Relaxed structures from a DFT study of AlH2(N(CH3)3) adsorbed on Al-terminated Al3Ta(110)

They can include metastable forms and reference structures, such as a clean host or a free molecule. Learned potentials proposed many of the starting structures, and made any amorphous part.

A slab (Al67C3H11NTa18), relaxed in rev-vdW-DF2 with the first 48 atoms held:
100
Lattice="10.8783 0 0 -2.7196 12.8247 0 0 0 27.5" pbc="T T F"
Al 1.36 2.138 6
Al 4.079 2.138 6
Al 6.799 2.138 6
Al 9.518 2.138 6
Al -1.36 6.412 6
Al 1.36 6.412 6
Al 4.079 6.412 6
Al 6.799 6.412 6
Al -1.36 10.687 6
Al 1.36 10.687 6
Al 4.079 10.687 6
Al 6.799 10.687 6
Al 0 0 7.36
Ta 2.72 0 7.36
Al 5.439 0 7.36
Ta 8.159 0 7.36
Ta 0 4.275 7.36
Al 2.72 4.275 7.36
Ta 5.439 4.275 7.36
Al 8.159 4.275 7.36
Al 0 8.55 7.36
Ta 2.72 8.55 7.36
Al 5.439 8.55 7.36
Ta 8.159 8.55 7.36
Al 1.36 2.138 8.72
Al 4.079 2.138 8.72
Al 6.799 2.138 8.72
Al 9.518 2.138 8.72
Al -1.36 6.412 8.72
Al 1.36 6.412 8.72
Al 4.079 6.412 8.72
Al 6.799 6.412 8.72
Al -1.36 10.687 8.72
Al 1.36 10.687 8.72
Al 4.079 10.687 8.72
Al 6.799 10.687 8.72
Ta 0 0 10.079
Al 2.72 0 10.079
Ta 5.439 0 10.079
Al 8.159 0 10.079
Al 0 4.275 10.079
Ta 2.72 4.275 10.079
Al 5.439 4.275 10.079
Ta 8.159 4.275 10.079
Ta 0 8.55 10.079
Al 2.72 8.55 10.079
Ta 5.439 8.55 10.079
Al 8.159 8.55 10.079
Al 1.363 2.132 11.407
Al 4.08 2.137 11.432
Al 6.798 2.14 11.391
Al 9.52 2.134 11.409
Al -1.359 6.415 11.414
Al 1.363 6.418 11.404
Al 4.078 6.413 11.426
Al 6.796 6.409 11.393
Al -1.363 10.689 11.413
Al 1.355 10.691 11.415
Al 4.076 10.684 11.415
Al 6.797 10.687 11.413
Ta 2.707 0.008 12.801
Ta 0.004 4.275 12.782
Ta 5.46 4.275 12.78
Ta 2.704 8.543 12.8
Ta 8.154 8.559 12.787
Ta 5.436 12.82 12.786
Al 2.729 4.275 12.976
Al 8.18 4.27 12.959
Al -0.014 8.558 13.001
Al 5.433 8.557 13.032
Al 2.715 12.815 13.032
Al 8.148 12.819 12.998
Al 1.328 2.128 14.031
Al 6.805 2.126 13.989
Al 9.513 2.132 14.044
Al 1.317 6.422 14.025
Al 6.806 6.421 13.99
Al 9.505 6.414 14.056
Al 4.03 6.456 14.146
Al -1.36 10.698 14.052
Al 1.356 10.682 14.058
Al 4.074 10.682 14.059
Al 6.794 10.688 14.055
Al 4.047 2.1 14.166
Al 4.949 4.294 15.392
H 3.962 5.662 15.844
H 4.05 2.868 15.865
H 7.89 4.061 16.368
H 6.961 6.255 16.77
H 7.032 2.599 16.948
C 7.247 3.655 17.163
N 5.976 4.424 17.21
C 6.287 5.841 17.536
H 5.361 6.427 17.552
H 4.894 2.815 18.072
H 7.768 3.73 18.133
C 5.104 3.871 18.28
H 4.157 4.426 18.297
H 6.784 5.892 18.52
H 5.607 3.968 19.257

A slab (Al67C3H11NTa18), relaxed in rev-vdW-DF2 with the first 48 atoms held:
100
Lattice="10.8783 0 0 -2.7196 12.8247 0 0 0 27.5" pbc="T T F"
Al 1.36 2.138 6
Al 4.079 2.138 6
Al 6.799 2.138 6
Al 9.518 2.138 6
Al -1.36 6.412 6
Al 1.36 6.412 6
Al 4.079 6.412 6
Al 6.799 6.412 6
Al -1.36 10.687 6
Al 1.36 10.687 6
Al 4.079 10.687 6
Al 6.799 10.687 6
Al 0 0 7.36
Ta 2.72 0 7.36
Al 5.439 0 7.36
Ta 8.159 0 7.36
Ta 0 4.275 7.36
Al 2.72 4.275 7.36
Ta 5.439 4.275 7.36
Al 8.159 4.275 7.36
Al 0 8.55 7.36
Ta 2.72 8.55 7.36
Al 5.439 8.55 7.36
Ta 8.159 8.55 7.36
Al 1.36 2.138 8.72
Al 4.079 2.138 8.72
Al 6.799 2.138 8.72
Al 9.518 2.138 8.72
Al -1.36 6.412 8.72
Al 1.36 6.412 8.72
Al 4.079 6.412 8.72
Al 6.799 6.412 8.72
Al -1.36 10.687 8.72
Al 1.36 10.687 8.72
Al 4.079 10.687 8.72
Al 6.799 10.687 8.72
Ta 0 0 10.079
Al 2.72 0 10.079
Ta 5.439 0 10.079
Al 8.159 0 10.079
Al 0 4.275 10.079
Ta 2.72 4.275 10.079
Al 5.439 4.275 10.079
Ta 8.159 4.275 10.079
Ta 0 8.55 10.079
Al 2.72 8.55 10.079
Ta 5.439 8.55 10.079
Al 8.159 8.55 10.079
Al 1.361 2.132 11.404
Al 4.078 2.136 11.427
Al 6.797 2.14 11.392
Al 9.518 2.135 11.415
Al -1.357 6.416 11.408
Al 1.364 6.418 11.407
Al 4.079 6.413 11.431
Al 6.796 6.41 11.39
Al -1.363 10.688 11.412
Al 1.356 10.69 11.415
Al 4.076 10.683 11.416
Al 6.796 10.688 11.412
Ta 2.704 0.006 12.798
Ta 0.004 4.276 12.782
Ta 5.46 4.274 12.78
Ta 2.707 8.541 12.802
Ta 8.156 8.557 12.787
Ta 5.433 12.817 12.787
Al 2.729 4.274 12.977
Al 8.179 4.279 12.96
Al -0.01 8.559 13
Al 5.434 8.556 13.031
Al 2.713 12.815 13.032
Al 8.144 12.819 12.999
Al 1.318 2.127 14.025
Al 6.804 2.129 13.992
Al 1.326 6.421 14.031
Al 6.807 6.424 13.988
Al 9.512 6.419 14.043
Al 4.029 2.091 14.147
Al 9.504 2.137 14.057
Al -1.36 10.697 14.051
Al 1.356 10.682 14.058
Al 4.073 10.681 14.06
Al 6.795 10.686 14.054
Al 4.047 6.447 14.165
Al 4.948 4.252 15.392
H 3.96 2.883 15.844
H 4.049 5.679 15.865
H 7.885 4.498 16.369
H 6.969 2.299 16.77
H 7.018 5.954 16.951
N 5.972 4.124 17.21
C 7.24 4.899 17.165
H 5.368 2.116 17.548
C 6.291 2.708 17.535
H 7.761 4.826 18.135
H 4.881 5.725 18.074
H 4.153 4.11 18.298
C 5.097 4.67 18.281
H 6.787 2.658 18.519
H 5.601 4.576 19.258

A slab (Al67C3H11NTa18), relaxed in rev-vdW-DF2 with the first 48 atoms held:
100
Lattice="10.8783 0 0 -2.7196 12.8247 0 0 0 27.5" pbc="T T F"
Al 1.36 2.138 6
Al 4.079 2.138 6
Al 6.799 2.138 6
Al 9.518 2.138 6
Al -1.36 6.412 6
Al 1.36 6.412 6
Al 4.079 6.412 6
Al 6.799 6.412 6
Al -1.36 10.687 6
Al 1.36 10.687 6
Al 4.079 10.687 6
Al 6.799 10.687 6
Al 0 0 7.36
Ta 2.72 0 7.36
Al 5.439 0 7.36
Ta 8.159 0 7.36
Ta 0 4.275 7.36
Al 2.72 4.275 7.36
Ta 5.439 4.275 7.36
Al 8.159 4.275 7.36
Al 0 8.55 7.36
Ta 2.72 8.55 7.36
Al 5.439 8.55 7.36
Ta 8.159 8.55 7.36
Al 1.36 2.138 8.72
Al 4.079 2.138 8.72
Al 6.799 2.138 8.72
Al 9.518 2.138 8.72
Al -1.36 6.412 8.72
Al 1.36 6.412 8.72
Al 4.079 6.412 8.72
Al 6.799 6.412 8.72
Al -1.36 10.687 8.72
Al 1.36 10.687 8.72
Al 4.079 10.687 8.72
Al 6.799 10.687 8.72
Ta 0 0 10.079
Al 2.72 0 10.079
Ta 5.439 0 10.079
Al 8.159 0 10.079
Al 0 4.275 10.079
Ta 2.72 4.275 10.079
Al 5.439 4.275 10.079
Ta 8.159 4.275 10.079
Ta 0 8.55 10.079
Al 2.72 8.55 10.079
Ta 5.439 8.55 10.079
Al 8.159 8.55 10.079
Al 1.361 2.133 11.404
Al 4.081 2.142 11.415
Al 6.798 2.141 11.413
Al 9.517 2.134 11.404
Al -1.359 6.414 11.418
Al 1.36 6.414 11.416
Al 4.075 6.412 11.399
Al 6.801 6.411 11.398
Al -1.361 10.683 11.41
Al 1.361 10.687 11.414
Al 4.077 10.689 11.417
Al 6.801 10.685 11.412
Ta 8.166 0.002 12.784
Ta 0.001 4.278 12.78
Ta 5.437 4.269 12.81
Ta 2.717 8.558 12.79
Ta 8.161 8.554 12.79
Ta -0.007 12.82 12.784
Al 5.442 0.015 13.044
Al 2.709 4.253 12.986
Al 8.169 4.252 12.983
Al 0 8.55 13.01
Al 5.439 8.566 13.016
Al 8.158 12.811 12.989
Al 1.328 2.121 14.029
Al 9.553 2.125 14.029
Al 4.061 6.436 14.01
Al 6.82 6.428 14.012
Al -1.359 10.693 14.047
Al 3.995 2.074 14.112
Al 6.889 2.09 14.109
Al -1.356 6.41 14.06
Al 1.354 6.412 14.054
Al 1.361 10.693 14.054
Al 4.08 10.694 14.057
Al 6.797 10.694 14.051
Al 5.427 3.804 15.435
H 4.229 2.567 15.83
H 6.692 2.674 15.849
H 3.588 5.828 16.81
H 5.898 6.539 16.862
N 5.228 4.584 17.346
H 3.144 4.186 17.358
H 7.184 5.409 17.38
C 3.822 5.032 17.533
C 6.149 5.729 17.562
H 4.873 2.657 18.151
H 6.574 3.193 18.21
C 5.533 3.514 18.333
H 3.685 5.417 18.558
H 6.053 6.098 18.598
H 5.376 3.899 19.354

A slab (Al67C3H11NTa18), relaxed in rev-vdW-DF2 with the first 48 atoms held:
100
Lattice="10.8783 0 0 -2.7196 12.8247 0 0 0 27.5" pbc="T T F"
Al 1.36 2.138 6
Al 4.079 2.138 6
Al 6.799 2.138 6
Al 9.518 2.138 6
Al -1.36 6.412 6
Al 1.36 6.412 6
Al 4.079 6.412 6
Al 6.799 6.412 6
Al -1.36 10.687 6
Al 1.36 10.687 6
Al 4.079 10.687 6
Al 6.799 10.687 6
Al 0 0 7.36
Ta 2.72 0 7.36
Al 5.439 0 7.36
Ta 8.159 0 7.36
Ta 0 4.275 7.36
Al 2.72 4.275 7.36
Ta 5.439 4.275 7.36
Al 8.159 4.275 7.36
Al 0 8.55 7.36
Ta 2.72 8.55 7.36
Al 5.439 8.55 7.36
Ta 8.159 8.55 7.36
Al 1.36 2.138 8.72
Al 4.079 2.138 8.72
Al 6.799 2.138 8.72
Al 9.518 2.138 8.72
Al -1.36 6.412 8.72
Al 1.36 6.412 8.72
Al 4.079 6.412 8.72
Al 6.799 6.412 8.72
Al -1.36 10.687 8.72
Al 1.36 10.687 8.72
Al 4.079 10.687 8.72
Al 6.799 10.687 8.72
Ta 0 0 10.079
Al 2.72 0 10.079
Ta 5.439 0 10.079
Al 8.159 0 10.079
Al 0 4.275 10.079
Ta 2.72 4.275 10.079
Al 5.439 4.275 10.079
Ta 8.159 4.275 10.079
Ta 0 8.55 10.079
Al 2.72 8.55 10.079
Ta 5.439 8.55 10.079
Al 8.159 8.55 10.079
Al 1.362 2.137 11.413
Al 4.083 2.141 11.416
Al 6.804 2.134 11.414
Al 9.522 2.136 11.412
Al 1.362 6.415 11.391
Al 4.08 6.412 11.427
Al 6.796 6.407 11.405
Al 9.517 6.409 11.412
Al -1.36 10.69 11.411
Al 1.361 10.684 11.391
Al 4.08 10.688 11.43
Al 6.797 10.693 11.406
Ta 2.724 0.006 12.786
Ta 0.005 4.267 12.787
Ta 5.455 4.281 12.799
Ta 2.699 8.549 12.785
Ta 8.155 8.55 12.783
Ta 5.454 12.818 12.798
Al 0.013 0.006 12.998
Al 5.445 0.011 13.031
Al 2.726 4.265 13.031
Al 8.172 4.266 13.001
Al -0.021 8.551 12.965
Al 5.43 8.55 12.979
Al 1.354 6.401 13.987
Al 6.839 6.402 14.026
Al -1.351 10.691 14.049
Al 1.355 10.698 13.989
Al 6.835 10.698 14.028
Al 1.365 2.136 14.055
Al 4.087 2.142 14.06
Al 6.804 2.142 14.058
Al 9.52 2.127 14.051
Al -1.349 6.409 14.051
Al 4.125 6.363 14.15
Al 4.119 10.736 14.159
Al 3.239 8.543 15.386
H 4.172 7.13 15.848
H 4.141 9.974 15.855
H 0.555 9.543 16.632
H 0.752 7.158 16.703
N 2.301 8.504 17.245
H 1.889 10.584 17.217
H 2.254 6.383 17.296
C 1.566 7.227 17.439
C 1.353 9.639 17.382
H 4.056 7.78 18.186
H 3.898 9.56 18.157
C 3.354 8.617 18.29
H 0.908 9.639 18.392
H 1.139 7.19 18.456
H 2.888 8.591 19.29

A slab (Al67C3H11NTa18), relaxed in rev-vdW-DF2 with the first 48 atoms held:
100
Lattice="10.8783 0 0 -2.7196 12.8247 0 0 0 27.5" pbc="T T F"
Al 1.36 2.138 6
Al 4.079 2.138 6
Al 6.799 2.138 6
Al 9.518 2.138 6
Al -1.36 6.412 6
Al 1.36 6.412 6
Al 4.079 6.412 6
Al 6.799 6.412 6
Al -1.36 10.687 6
Al 1.36 10.687 6
Al 4.079 10.687 6
Al 6.799 10.687 6
Al 0 0 7.36
Ta 2.72 0 7.36
Al 5.439 0 7.36
Ta 8.159 0 7.36
Ta 0 4.275 7.36
Al 2.72 4.275 7.36
Ta 5.439 4.275 7.36
Al 8.159 4.275 7.36
Al 0 8.55 7.36
Ta 2.72 8.55 7.36
Al 5.439 8.55 7.36
Ta 8.159 8.55 7.36
Al 1.36 2.138 8.72
Al 4.079 2.138 8.72
Al 6.799 2.138 8.72
Al 9.518 2.138 8.72
Al -1.36 6.412 8.72
Al 1.36 6.412 8.72
Al 4.079 6.412 8.72
Al 6.799 6.412 8.72
Al -1.36 10.687 8.72
Al 1.36 10.687 8.72
Al 4.079 10.687 8.72
Al 6.799 10.687 8.72
Ta 0 0 10.079
Al 2.72 0 10.079
Ta 5.439 0 10.079
Al 8.159 0 10.079
Al 0 4.275 10.079
Ta 2.72 4.275 10.079
Al 5.439 4.275 10.079
Ta 8.159 4.275 10.079
Ta 0 8.55 10.079
Al 2.72 8.55 10.079
Ta 5.439 8.55 10.079
Al 8.159 8.55 10.079
Al 1.359 2.14 11.391
Al 4.08 2.135 11.412
Al 6.801 2.132 11.405
Al 9.518 2.136 11.428
Al 1.357 6.409 11.391
Al 4.08 6.416 11.411
Al 6.802 6.418 11.405
Al 9.517 6.413 11.428
Al -1.363 10.683 11.416
Al 1.357 10.688 11.413
Al 4.075 10.688 11.412
Al 6.794 10.691 11.414
Ta 8.143 0.006 12.798
Ta 0.019 4.274 12.786
Ta 5.442 4.276 12.783
Ta 8.143 8.543 12.8
Ta 2.715 8.558 12.787
Ta -0.006 12.819 12.786
Al 2.74 4.275 12.966
Al 8.167 4.275 12.979
Al -0.006 8.559 13.031
Al 5.426 8.558 13
Al 2.705 12.819 12.998
Al 8.152 12.812 13.031
Al 1.363 2.126 13.989
Al 6.76 2.127 14.026
Al 1.365 6.424 13.988
Al 4.069 6.417 14.049
Al 6.76 6.423 14.027
Al 4.068 2.134 14.052
Al -1.367 10.682 14.06
Al 1.354 10.688 14.055
Al 4.078 10.697 14.051
Al 6.794 10.682 14.058
Al 9.473 2.086 14.153
Al 9.477 6.459 14.156
Al -0.522 4.268 15.387
H 9.433 2.852 15.851
H 9.447 5.697 15.853
H 2.028 2.995 16.691
H 2.108 5.389 16.659
N 0.414 4.255 17.25
H 0.717 6.355 17.242
H 0.57 2.139 17.284
C 1.215 3.017 17.431
C 1.3 5.438 17.403
H 9.577 3.429 18.182
H 9.638 5.216 18.165
C -0.645 4.302 18.293
H 1.645 2.993 18.447
H 1.737 5.452 18.417
H -0.182 4.296 19.293
